Relaxed surfaces of IrPd3Sb4 (P-3m1)

Miller indices refer to the conventional cell with roughly a = 4.1 Å, c = 11.3 Å. A slab's termination, or an adsorbate's site, needn't be the most stable one. Unless it was free, the lattice is the bulk crystal's, which may come from another functional.

A (10-11) slab with H added as an adsorbate (1 H, 12 Ir, 36 Pd and 48 Sb atoms), relaxed in RPBE with the first 66 atoms held:
97
Lattice="8.3311 0 0 0 23.8528 0 0 0 24.6355" pbc="T T F"
Sb 2.083 4.449 6.15
Sb 6.248 4.449 6.15
Sb 0 16.374 6.326
Sb 4.166 16.374 6.326
Sb 2.083 0.871 6.776
Sb 6.248 0.871 6.776
Pd 0 2.847 6.779
Pd 4.166 2.847 6.779
Pd 2.083 14.59 6.944
Pd 6.248 14.59 6.944
Sb 0 12.992 7.441
Sb 4.166 12.992 7.441
Sb 2.083 9.757 7.591
Sb 6.248 9.757 7.591
Pd 0 5.421 7.772
Pd 4.166 5.421 7.772
Pd 2.083 17.311 7.851
Pd 6.248 17.311 7.851
Sb 0 21.759 7.937
Sb 4.166 21.759 7.937
Ir 0 0.624 8.474
Ir 4.166 0.624 8.474
Pd 0 8.103 8.539
Pd 4.166 8.103 8.539
Pd 2.083 20.063 8.803
Pd 6.248 20.063 8.803
Ir 0 10.844 8.997
Ir 4.166 10.844 8.997
Sb 2.083 6.443 9.084
Sb 6.248 6.443 9.084
Sb 0 18.367 9.174
Sb 4.166 18.367 9.174
Sb 0 3.158 9.465
Sb 4.166 3.158 9.465
Ir 2.083 22.744 9.535
Ir 6.248 22.744 9.535
Sb 2.083 15.16 9.553
Sb 6.248 15.16 9.553
Pd 0 13.467 10.216
Pd 4.166 13.467 10.216
Pd 2.083 1.527 10.399
Pd 6.248 1.527 10.399
Sb 2.083 11.629 10.639
Sb 6.248 11.629 10.639
Sb 0 23.472 11.049
Sb 4.166 23.472 11.049
Pd 2.083 4.326 11.068
Pd 6.248 4.326 11.068
Sb 0 9.033 11.086
Sb 4.166 9.033 11.086
Pd 0 16.253 11.068
Pd 4.166 16.253 11.068
Sb 2.083 20.877 11.497
Sb 6.248 20.877 11.497
Pd 2.083 7.126 11.737
Pd 6.248 7.126 11.737
Pd 0 19.039 11.919
Pd 4.166 19.039 11.919
Ir 2.083 9.762 12.6
Ir 6.248 9.762 12.6
Sb 2.083 17.346 12.582
Sb 6.248 17.346 12.582
Sb 0 5.495 12.67
Sb 4.166 5.495 12.67
Ir 0 21.661 13.138
Ir 4.166 21.661 13.138
Sb 2.083 2.046 13.006
Sb 4.167 14.17 12.961
Sb 8.33 14.17 12.961
Sb 6.248 2.395 13.134
Pd 2.083 12.459 13.302
Pd 6.248 12.457 13.307
Pd 4.294 0.585 13.574
Pd 8.203 0.585 13.574
Ir 0.033 8.015 13.659
Ir 4.133 8.015 13.659
Sb 0.004 10.784 14.187
Sb 4.162 10.784 14.187
Pd 2.083 15.195 14.308
Pd 6.248 15.197 14.31
Pd 0.216 3.249 14.458
Pd 3.949 3.249 14.458
Sb 2.083 22.817 14.493
Sb 6.248 22.705 14.567
Sb 0.003 19.519 14.7
Sb 4.163 19.519 14.7
Pd 2.083 17.921 15.191
Pd 6.248 17.925 15.19
Pd 4.774 5.764 15.322
Pd 7.722 5.764 15.322
Sb 2.083 7.814 15.323
Sb 6.248 8.065 15.334
Sb 2.083 4.8 15.769
Sb 0 16.152 15.824
Sb 4.166 16.152 15.824
Sb 6.248 3.703 16.054
H 2.083 4.411 17.459

A (10-11) slab with H added as an adsorbate (1 H, 12 Ir, 36 Pd and 48 Sb atoms), relaxed in RPBE with the first 66 atoms held:
97
Lattice="8.3311 0 0 0 23.8528 0 0 0 24.6355" pbc="T T F"
Sb 2.083 4.449 6.15
Sb 6.248 4.449 6.15
Sb 0 16.374 6.326
Sb 4.166 16.374 6.326
Sb 2.083 0.871 6.776
Sb 6.248 0.871 6.776
Pd 0 2.847 6.779
Pd 4.166 2.847 6.779
Pd 2.083 14.59 6.944
Pd 6.248 14.59 6.944
Sb 0 12.992 7.441
Sb 4.166 12.992 7.441
Sb 2.083 9.757 7.591
Sb 6.248 9.757 7.591
Pd 0 5.421 7.772
Pd 4.166 5.421 7.772
Pd 2.083 17.311 7.851
Pd 6.248 17.311 7.851
Sb 0 21.759 7.937
Sb 4.166 21.759 7.937
Ir 0 0.624 8.474
Ir 4.166 0.624 8.474
Pd 0 8.103 8.539
Pd 4.166 8.103 8.539
Pd 2.083 20.063 8.803
Pd 6.248 20.063 8.803
Ir 0 10.844 8.997
Ir 4.166 10.844 8.997
Sb 2.083 6.443 9.084
Sb 6.248 6.443 9.084
Sb 0 18.367 9.174
Sb 4.166 18.367 9.174
Sb 0 3.158 9.465
Sb 4.166 3.158 9.465
Ir 2.083 22.744 9.535
Ir 6.248 22.744 9.535
Sb 2.083 15.16 9.553
Sb 6.248 15.16 9.553
Pd 0 13.467 10.216
Pd 4.166 13.467 10.216
Pd 2.083 1.527 10.399
Pd 6.248 1.527 10.399
Sb 2.083 11.629 10.639
Sb 6.248 11.629 10.639
Sb 0 23.472 11.049
Sb 4.166 23.472 11.049
Pd 2.083 4.326 11.068
Pd 6.248 4.326 11.068
Sb 0 9.033 11.086
Sb 4.166 9.033 11.086
Pd 0 16.253 11.068
Pd 4.166 16.253 11.068
Sb 2.083 20.877 11.497
Sb 6.248 20.877 11.497
Pd 2.083 7.126 11.737
Pd 6.248 7.126 11.737
Pd 0 19.039 11.919
Pd 4.166 19.039 11.919
Ir 2.083 9.762 12.6
Ir 6.248 9.762 12.6
Sb 2.083 17.346 12.582
Sb 6.248 17.346 12.582
Sb 0 5.495 12.67
Sb 4.166 5.495 12.67
Ir 0 21.661 13.138
Ir 4.166 21.661 13.138
Sb 2.112 2.237 13.028
Sb 6.219 2.237 13.028
Sb 0 14.156 12.956
Sb 4.166 14.156 12.955
Pd 2.084 12.449 13.325
Pd 6.248 12.449 13.325
Pd 4.166 0.552 13.603
Pd 0 0.553 13.667
Ir 0 8.028 13.654
Ir 4.166 8.042 13.652
Sb 0 10.756 14.188
Sb 4.166 10.756 14.189
Pd 2.084 15.193 14.295
Pd 6.247 15.193 14.295
Pd 4.166 3.236 14.404
Pd 0 3.167 14.47
Sb 2.092 22.739 14.554
Sb 6.239 22.739 14.554
Sb 0 19.527 14.716
Sb 4.166 19.515 14.709
H 0 1.534 15.113
Pd 2.08 17.916 15.187
Pd 6.251 17.916 15.187
Pd 0 5.787 15.34
Pd 4.166 5.832 15.348
Sb 2.076 7.796 15.354
Sb 6.255 7.796 15.354
Sb 0 16.143 15.812
Sb 4.166 16.149 15.814
Sb 2.102 4.225 16.02
Sb 6.229 4.225 16.02

A (10-11) slab with H added as an adsorbate (1 H, 12 Ir, 36 Pd and 48 Sb atoms), relaxed in RPBE with the first 66 atoms held:
97
Lattice="8.3311 0 0 0 23.8528 0 0 0 24.6355" pbc="T T F"
Sb 2.083 4.449 6.15
Sb 6.248 4.449 6.15
Sb 0 16.374 6.326
Sb 4.166 16.374 6.326
Sb 2.083 0.871 6.776
Sb 6.248 0.871 6.776
Pd 0 2.847 6.779
Pd 4.166 2.847 6.779
Pd 2.083 14.59 6.944
Pd 6.248 14.59 6.944
Sb 0 12.992 7.441
Sb 4.166 12.992 7.441
Sb 2.083 9.757 7.591
Sb 6.248 9.757 7.591
Pd 0 5.421 7.772
Pd 4.166 5.421 7.772
Pd 2.083 17.311 7.851
Pd 6.248 17.311 7.851
Sb 0 21.759 7.937
Sb 4.166 21.759 7.937
Ir 0 0.624 8.474
Ir 4.166 0.624 8.474
Pd 0 8.103 8.539
Pd 4.166 8.103 8.539
Pd 2.083 20.063 8.803
Pd 6.248 20.063 8.803
Ir 0 10.844 8.997
Ir 4.166 10.844 8.997
Sb 2.083 6.443 9.084
Sb 6.248 6.443 9.084
Sb 0 18.367 9.174
Sb 4.166 18.367 9.174
Sb 0 3.158 9.465
Sb 4.166 3.158 9.465
Ir 2.083 22.744 9.535
Ir 6.248 22.744 9.535
Sb 2.083 15.16 9.553
Sb 6.248 15.16 9.553
Pd 0 13.467 10.216
Pd 4.166 13.467 10.216
Pd 2.083 1.527 10.399
Pd 6.248 1.527 10.399
Sb 2.083 11.629 10.639
Sb 6.248 11.629 10.639
Sb 0 23.472 11.049
Sb 4.166 23.472 11.049
Pd 2.083 4.326 11.068
Pd 6.248 4.326 11.068
Sb 0 9.033 11.086
Sb 4.166 9.033 11.086
Pd 0 16.253 11.068
Pd 4.166 16.253 11.068
Sb 2.083 20.877 11.497
Sb 6.248 20.877 11.497
Pd 2.083 7.126 11.737
Pd 6.248 7.126 11.737
Pd 0 19.039 11.919
Pd 4.166 19.039 11.919
Ir 2.083 9.762 12.6
Ir 6.248 9.762 12.6
Sb 2.083 17.346 12.582
Sb 6.248 17.346 12.582
Sb 0 5.495 12.67
Sb 4.166 5.495 12.67
Ir 0 21.661 13.138
Ir 4.166 21.661 13.138
Sb 6.251 2.113 13.01
Sb 0.002 14.163 12.96
Sb 4.155 14.17 12.963
Sb 2.085 2.31 13.07
Pd 2.081 12.451 13.322
Pd 6.239 12.467 13.291
Pd 0.077 0.579 13.582
Pd 4.089 0.582 13.585
Ir 4.191 8.01 13.65
Ir 8.313 7.99 13.679
Sb 4.18 10.776 14.184
Sb 8.309 10.765 14.184
Pd 2.075 15.197 14.308
Pd 6.247 15.196 14.302
Pd 4.325 3.302 14.362
Pd 8.19 3.311 14.36
Sb 6.248 22.791 14.512
Sb 2.086 22.727 14.555
Sb 4.165 19.518 14.701
Sb 8.328 19.516 14.7
Pd 2.081 17.923 15.191
Pd 6.245 17.92 15.191
Pd 3.58 5.771 15.321
Sb 6.239 7.619 15.325
Sb 2.086 8.139 15.31
Pd 0.583 5.846 15.453
Sb 6.245 4.638 15.84
Sb 4.164 16.146 15.821
Sb 8.326 16.151 15.824
Sb 2.05 3.689 16.047
H 1.127 5.402 16.943

A (10-11) slab (12 Ir, 36 Pd and 48 Sb atoms), relaxed in RPBE with the first 66 atoms held:
96
Lattice="8.3311 0 0 0 23.8528 0 0 0 24.6355" pbc="T T F"
Sb 2.083 4.449 6.15
Sb 6.248 4.449 6.15
Sb 0 16.374 6.326
Sb 4.166 16.374 6.326
Sb 2.083 0.871 6.776
Sb 6.248 0.871 6.776
Pd 0 2.847 6.779
Pd 4.166 2.847 6.779
Pd 2.083 14.59 6.944
Pd 6.248 14.59 6.944
Sb 0 12.992 7.441
Sb 4.166 12.992 7.441
Sb 2.083 9.757 7.591
Sb 6.248 9.757 7.591
Pd 0 5.421 7.772
Pd 4.166 5.421 7.772
Pd 2.083 17.311 7.851
Pd 6.248 17.311 7.851
Sb 0 21.759 7.937
Sb 4.166 21.759 7.937
Ir 0 0.624 8.474
Ir 4.166 0.624 8.474
Pd 0 8.103 8.539
Pd 4.166 8.103 8.539
Pd 2.083 20.063 8.803
Pd 6.248 20.063 8.803
Ir 0 10.844 8.997
Ir 4.166 10.844 8.997
Sb 2.083 6.443 9.084
Sb 6.248 6.443 9.084
Sb 0 18.367 9.174
Sb 4.166 18.367 9.174
Sb 0 3.158 9.465
Sb 4.166 3.158 9.465
Ir 2.083 22.744 9.535
Ir 6.248 22.744 9.535
Sb 2.083 15.16 9.553
Sb 6.248 15.16 9.553
Pd 0 13.467 10.216
Pd 4.166 13.467 10.216
Pd 2.083 1.527 10.399
Pd 6.248 1.527 10.399
Sb 2.083 11.629 10.639
Sb 6.248 11.629 10.639
Sb 0 23.472 11.049
Sb 4.166 23.472 11.049
Pd 2.083 4.326 11.068
Pd 6.248 4.326 11.068
Sb 0 9.033 11.086
Sb 4.166 9.033 11.086
Pd 0 16.253 11.068
Pd 4.166 16.253 11.068
Sb 2.083 20.877 11.497
Sb 6.248 20.877 11.497
Pd 2.083 7.126 11.737
Pd 6.248 7.126 11.737
Pd 0 19.039 11.919
Pd 4.166 19.039 11.919
Ir 2.083 9.762 12.6
Ir 6.248 9.762 12.6
Sb 2.083 17.346 12.582
Sb 6.248 17.346 12.582
Sb 0 5.495 12.67
Sb 4.166 5.495 12.67
Ir 0 21.661 13.138
Ir 4.166 21.661 13.138
Sb 2.083 2.064 12.998
Sb 4.168 14.167 12.962
Sb 8.329 14.167 12.962
Sb 6.248 2.385 13.13
Pd 2.083 12.455 13.307
Pd 6.248 12.451 13.313
Pd 4.289 0.585 13.57
Pd 8.208 0.585 13.57
Ir 0.009 8.021 13.647
Ir 4.156 8.021 13.647
Sb 0.008 10.772 14.187
Sb 4.158 10.772 14.187
Pd 2.083 15.192 14.305
Pd 6.248 15.195 14.307
Pd 0.232 3.279 14.415
Pd 3.934 3.279 14.415
Sb 2.083 22.814 14.494
Sb 6.248 22.706 14.565
Sb 0.003 19.517 14.699
Sb 4.163 19.517 14.699
Pd 2.083 17.918 15.191
Pd 6.248 17.924 15.19
Pd 4.75 5.77 15.319
Pd 7.746 5.77 15.319
Sb 2.083 7.69 15.292
Sb 6.248 8.056 15.353
Sb -0.001 16.149 15.822
Sb 4.166 16.149 15.822
Sb 2.083 4.733 15.877
Sb 6.248 3.714 16.021

A (10-11) slab with S added as an adsorbate (12 Ir, 36 Pd, 1 S and 48 Sb atoms), relaxed in RPBE with the first 66 atoms held:
97
Lattice="8.3311 0 0 0 23.8528 0 0 0 24.6355" pbc="T T F"
Sb 2.083 4.449 6.15
Sb 6.248 4.449 6.15
Sb 0 16.374 6.326
Sb 4.166 16.374 6.326
Sb 2.083 0.871 6.776
Sb 6.248 0.871 6.776
Pd 0 2.847 6.779
Pd 4.166 2.847 6.779
Pd 2.083 14.59 6.944
Pd 6.248 14.59 6.944
Sb 0 12.992 7.441
Sb 4.166 12.992 7.441
Sb 2.083 9.757 7.591
Sb 6.248 9.757 7.591
Pd 0 5.421 7.772
Pd 4.166 5.421 7.772
Pd 2.083 17.311 7.851
Pd 6.248 17.311 7.851
Sb 0 21.759 7.937
Sb 4.166 21.759 7.937
Ir 0 0.624 8.474
Ir 4.166 0.624 8.474
Pd 0 8.103 8.539
Pd 4.166 8.103 8.539
Pd 2.083 20.063 8.803
Pd 6.248 20.063 8.803
Ir 0 10.844 8.997
Ir 4.166 10.844 8.997
Sb 2.083 6.443 9.084
Sb 6.248 6.443 9.084
Sb 0 18.367 9.174
Sb 4.166 18.367 9.174
Sb 0 3.158 9.465
Sb 4.166 3.158 9.465
Ir 2.083 22.744 9.535
Ir 6.248 22.744 9.535
Sb 2.083 15.16 9.553
Sb 6.248 15.16 9.553
Pd 0 13.467 10.216
Pd 4.166 13.467 10.216
Pd 2.083 1.527 10.399
Pd 6.248 1.527 10.399
Sb 2.083 11.629 10.639
Sb 6.248 11.629 10.639
Sb 0 23.472 11.049
Sb 4.166 23.472 11.049
Pd 2.083 4.326 11.068
Pd 6.248 4.326 11.068
Sb 0 9.033 11.086
Sb 4.166 9.033 11.086
Pd 0 16.253 11.068
Pd 4.166 16.253 11.068
Sb 2.083 20.877 11.497
Sb 6.248 20.877 11.497
Pd 2.083 7.126 11.737
Pd 6.248 7.126 11.737
Pd 0 19.039 11.919
Pd 4.166 19.039 11.919
Ir 2.083 9.762 12.6
Ir 6.248 9.762 12.6
Sb 2.083 17.346 12.582
Sb 6.248 17.346 12.582
Sb 0 5.495 12.67
Sb 4.166 5.495 12.67
Ir 0 21.661 13.138
Ir 4.166 21.661 13.138
Sb 2.083 2.096 12.997
Sb 4.167 14.182 12.951
Sb 8.33 14.182 12.951
Sb 6.248 2.324 13.109
Pd 2.083 12.463 13.295
Pd 6.248 12.468 13.31
Pd 4.246 0.572 13.586
Pd 8.251 0.572 13.586
Ir 0.019 8.021 13.648
Ir 4.146 8.021 13.648
Sb 0.008 10.771 14.175
Sb 4.157 10.771 14.175
Pd 2.083 15.192 14.313
Pd 6.248 15.215 14.322
Pd 0.187 3.279 14.38
Pd 3.979 3.279 14.38
Sb 2.083 22.821 14.531
Sb 6.248 22.657 14.567
Sb 0.07 19.613 14.819
Sb 4.096 19.613 14.819
Pd 6.248 17.878 15.194
Pd 4.748 5.772 15.326
Pd 7.748 5.772 15.326
Sb 2.083 7.659 15.3
Sb 6.248 8.056 15.34
Pd 2.083 17.874 15.274
Sb 2.083 4.694 15.843
Sb 0.012 16.134 15.851
Sb 4.154 16.134 15.851
Sb 6.248 3.715 16.018
S 6.248 19.937 16.414

A (10-11) slab with S added as an adsorbate (12 Ir, 36 Pd, 1 S and 48 Sb atoms), relaxed in RPBE with the first 66 atoms held:
97
Lattice="8.3311 0 0 0 23.8528 0 0 0 24.6355" pbc="T T F"
Sb 2.083 4.449 6.15
Sb 6.248 4.449 6.15
Sb 0 16.374 6.326
Sb 4.166 16.374 6.326
Sb 2.083 0.871 6.776
Sb 6.248 0.871 6.776
Pd 0 2.847 6.779
Pd 4.166 2.847 6.779
Pd 2.083 14.59 6.944
Pd 6.248 14.59 6.944
Sb 0 12.992 7.441
Sb 4.166 12.992 7.441
Sb 2.083 9.757 7.591
Sb 6.248 9.757 7.591
Pd 0 5.421 7.772
Pd 4.166 5.421 7.772
Pd 2.083 17.311 7.851
Pd 6.248 17.311 7.851
Sb 0 21.759 7.937
Sb 4.166 21.759 7.937
Ir 0 0.624 8.474
Ir 4.166 0.624 8.474
Pd 0 8.103 8.539
Pd 4.166 8.103 8.539
Pd 2.083 20.063 8.803
Pd 6.248 20.063 8.803
Ir 0 10.844 8.997
Ir 4.166 10.844 8.997
Sb 2.083 6.443 9.084
Sb 6.248 6.443 9.084
Sb 0 18.367 9.174
Sb 4.166 18.367 9.174
Sb 0 3.158 9.465
Sb 4.166 3.158 9.465
Ir 2.083 22.744 9.535
Ir 6.248 22.744 9.535
Sb 2.083 15.16 9.553
Sb 6.248 15.16 9.553
Pd 0 13.467 10.216
Pd 4.166 13.467 10.216
Pd 2.083 1.527 10.399
Pd 6.248 1.527 10.399
Sb 2.083 11.629 10.639
Sb 6.248 11.629 10.639
Sb 0 23.472 11.049
Sb 4.166 23.472 11.049
Pd 2.083 4.326 11.068
Pd 6.248 4.326 11.068
Sb 0 9.033 11.086
Sb 4.166 9.033 11.086
Pd 0 16.253 11.068
Pd 4.166 16.253 11.068
Sb 2.083 20.877 11.497
Sb 6.248 20.877 11.497
Pd 2.083 7.126 11.737
Pd 6.248 7.126 11.737
Pd 0 19.039 11.919
Pd 4.166 19.039 11.919
Ir 2.083 9.762 12.6
Ir 6.248 9.762 12.6
Sb 2.083 17.346 12.582
Sb 6.248 17.346 12.582
Sb 0 5.495 12.67
Sb 4.166 5.495 12.67
Ir 0 21.661 13.138
Ir 4.166 21.661 13.138
Sb 6.248 2.107 13.003
Sb 2.083 2.316 13.039
Sb 0.005 14.172 12.962
Sb 4.16 14.172 12.962
Pd 2.083 12.453 13.318
Pd 6.248 12.468 13.292
Pd 0.082 0.575 13.577
Pd 4.084 0.575 13.577
Ir 4.196 8.022 13.654
Ir 8.3 8.022 13.654
Sb 4.185 10.775 14.181
Sb 8.312 10.775 14.181
Pd 2.083 15.198 14.31
Pd 6.248 15.195 14.305
Pd 4.321 3.286 14.365
Pd 8.176 3.286 14.365
Sb 6.248 22.8 14.507
Sb 2.083 22.728 14.557
Sb 4.167 19.518 14.7
Sb 8.33 19.518 14.7
Pd 2.083 17.924 15.191
Pd 6.248 17.921 15.191
Pd 0.602 5.791 15.335
Pd 3.564 5.791 15.336
Sb 6.248 7.623 15.321
Sb 2.083 8.146 15.304
Sb 6.248 4.626 15.817
Sb 4.167 16.152 15.823
Sb 8.33 16.152 15.823
Sb 2.083 3.624 16.137
S 2.083 5.802 17.355

A (10-11) slab with S added as an adsorbate (12 Ir, 36 Pd, 1 S and 48 Sb atoms), relaxed in RPBE with the first 66 atoms held:
97
Lattice="8.3311 0 0 0 23.8528 0 0 0 24.6355" pbc="T T F"
Sb 2.083 4.449 6.15
Sb 6.248 4.449 6.15
Sb 0 16.374 6.326
Sb 4.166 16.374 6.326
Sb 2.083 0.871 6.776
Sb 6.248 0.871 6.776
Pd 0 2.847 6.779
Pd 4.166 2.847 6.779
Pd 2.083 14.59 6.944
Pd 6.248 14.59 6.944
Sb 0 12.992 7.441
Sb 4.166 12.992 7.441
Sb 2.083 9.757 7.591
Sb 6.248 9.757 7.591
Pd 0 5.421 7.772
Pd 4.166 5.421 7.772
Pd 2.083 17.311 7.851
Pd 6.248 17.311 7.851
Sb 0 21.759 7.937
Sb 4.166 21.759 7.937
Ir 0 0.624 8.474
Ir 4.166 0.624 8.474
Pd 0 8.103 8.539
Pd 4.166 8.103 8.539
Pd 2.083 20.063 8.803
Pd 6.248 20.063 8.803
Ir 0 10.844 8.997
Ir 4.166 10.844 8.997
Sb 2.083 6.443 9.084
Sb 6.248 6.443 9.084
Sb 0 18.367 9.174
Sb 4.166 18.367 9.174
Sb 0 3.158 9.465
Sb 4.166 3.158 9.465
Ir 2.083 22.744 9.535
Ir 6.248 22.744 9.535
Sb 2.083 15.16 9.553
Sb 6.248 15.16 9.553
Pd 0 13.467 10.216
Pd 4.166 13.467 10.216
Pd 2.083 1.527 10.399
Pd 6.248 1.527 10.399
Sb 2.083 11.629 10.639
Sb 6.248 11.629 10.639
Sb 0 23.472 11.049
Sb 4.166 23.472 11.049
Pd 2.083 4.326 11.068
Pd 6.248 4.326 11.068
Sb 0 9.033 11.086
Sb 4.166 9.033 11.086
Pd 0 16.253 11.068
Pd 4.166 16.253 11.068
Sb 2.083 20.877 11.497
Sb 6.248 20.877 11.497
Pd 2.083 7.126 11.737
Pd 6.248 7.126 11.737
Pd 0 19.039 11.919
Pd 4.166 19.039 11.919
Ir 2.083 9.762 12.6
Ir 6.248 9.762 12.6
Sb 2.083 17.346 12.582
Sb 6.248 17.346 12.582
Sb 0 5.495 12.67
Sb 4.166 5.495 12.67
Ir 0 21.661 13.138
Ir 4.166 21.661 13.138
Sb 4.168 14.156 12.914
Sb 8.328 14.172 12.912
Sb 2.087 2.068 12.997
Sb 6.251 2.368 13.119
Pd 2.078 12.46 13.288
Pd 6.251 12.453 13.301
Pd 4.282 0.579 13.574
Pd 8.222 0.589 13.57
Ir 0.014 8.024 13.643
Ir 4.148 8.021 13.648
Sb 0.009 10.776 14.187
Sb 4.155 10.767 14.176
Pd 2.124 15.167 14.345
Pd 6.208 15.17 14.348
Pd 0.226 3.286 14.402
Pd 3.95 3.284 14.396
Sb 2.082 22.802 14.509
Sb 6.25 22.709 14.571
Sb 4.161 19.415 14.653
Sb 0.002 19.545 14.65
Pd 4.753 5.778 15.325
Pd 7.744 5.78 15.321
Sb 2.079 7.68 15.293
Sb 6.25 8.063 15.341
Pd 2.031 17.889 15.252
Pd 6.298 17.895 15.252
Sb 2.088 4.725 15.85
Sb 4.166 16.175 15.869
Sb 6.251 3.72 16.013
Sb 0.001 15.193 16.01
S 0.003 17.435 16.918
